Relaxed surfaces of TaNbN2 (Pmm2)

Miller indices refer to the conventional cell with roughly a = 3.0 Å, b = 2.9 Å, c = 5.1 Å. A slab's termination, or an adsorbate's site, needn't be the most stable one. Unless it was free, the lattice is the bulk crystal's, which may come from another functional.

A (001) slab (4 N, 2 Nb and 2 Ta atoms), relaxed in RPBE with the first 5 atoms held:
8
Lattice="2.9041 0 0 0 2.9703 0 0 0 23.4433" pbc="T T F"
Nb 0 1.485 6.21
N 1.452 0 7.078
Ta 0 0 8.76
N 1.452 1.485 9.601
Nb 0 1.485 11.343
N 1.452 0 12.214
Ta 0 0 13.961
N 1.452 1.485 14.573

A (001) slab with N added as an adsorbate (17 N, 8 Nb and 8 Ta atoms), relaxed in RPBE with the first 20 atoms held:
33
Lattice="0 5.9405 0 -5.8081 -2.9703 0 0 0 23.4433" pbc="T T F"
N -4.356 -1.485 6.37
N -4.356 1.485 6.37
N -1.452 1.485 6.37
N -1.452 4.455 6.37
Ta -2.904 0 6.982
Ta 0 0 6.982
Ta -2.904 2.97 6.982
Ta 0 2.97 6.982
N -4.356 0 8.728
N -1.452 0 8.728
N -4.356 2.97 8.728
N -1.452 2.97 8.728
Nb -2.904 -1.485 9.601
Nb -2.904 1.485 9.601
Nb 0 1.485 9.601
Nb 0 4.455 9.601
N -4.356 -1.485 11.343
N -4.356 1.485 11.343
N -1.452 1.485 11.343
N -1.452 4.455 11.343
Ta -5.793 0 12.154
Ta -2.906 0 12.232
Ta -5.807 2.97 12.232
Ta -2.919 2.97 12.153
N -1.453 2.97 13.664
N -1.452 0 13.925
N -4.396 0 13.963
N -4.315 2.971 13.963
Nb -2.815 1.571 14.784
Nb -0.089 1.57 14.784
Nb -2.815 4.37 14.784
Nb -0.088 4.37 14.784
N -1.452 2.972 15.902

A (001) slab with N added as an adsorbate (17 N, 8 Nb and 8 Ta atoms), relaxed in RPBE with the first 20 atoms held:
33
Lattice="0 5.9405 0 -5.8081 -2.9703 0 0 0 23.4433" pbc="T T F"
N -4.356 -1.485 6.37
N -4.356 1.485 6.37
N -1.452 1.485 6.37
N -1.452 4.455 6.37
Ta -2.904 0 6.982
Ta 0 0 6.982
Ta -2.904 2.97 6.982
Ta 0 2.97 6.982
N -4.356 0 8.728
N -1.452 0 8.728
N -4.356 2.97 8.728
N -1.452 2.97 8.728
Nb -2.904 -1.485 9.601
Nb -2.904 1.485 9.601
Nb 0 1.485 9.601
Nb 0 4.455 9.601
N -4.356 -1.485 11.343
N -4.356 1.485 11.343
N -1.452 1.485 11.343
N -1.452 4.455 11.343
Ta -5.804 -2.967 12.192
Ta -5.804 -0.003 12.192
Ta -2.908 0.003 12.192
Ta -2.908 2.967 12.192
N -1.452 -0.01 13.838
N -1.452 2.98 13.838
N -4.356 0 13.926
N -4.356 2.97 13.926
Nb -2.888 4.455 14.665
Nb -0.016 4.455 14.665
Nb -2.855 1.485 14.869
Nb -0.049 1.485 14.869
N -1.452 1.485 16.229
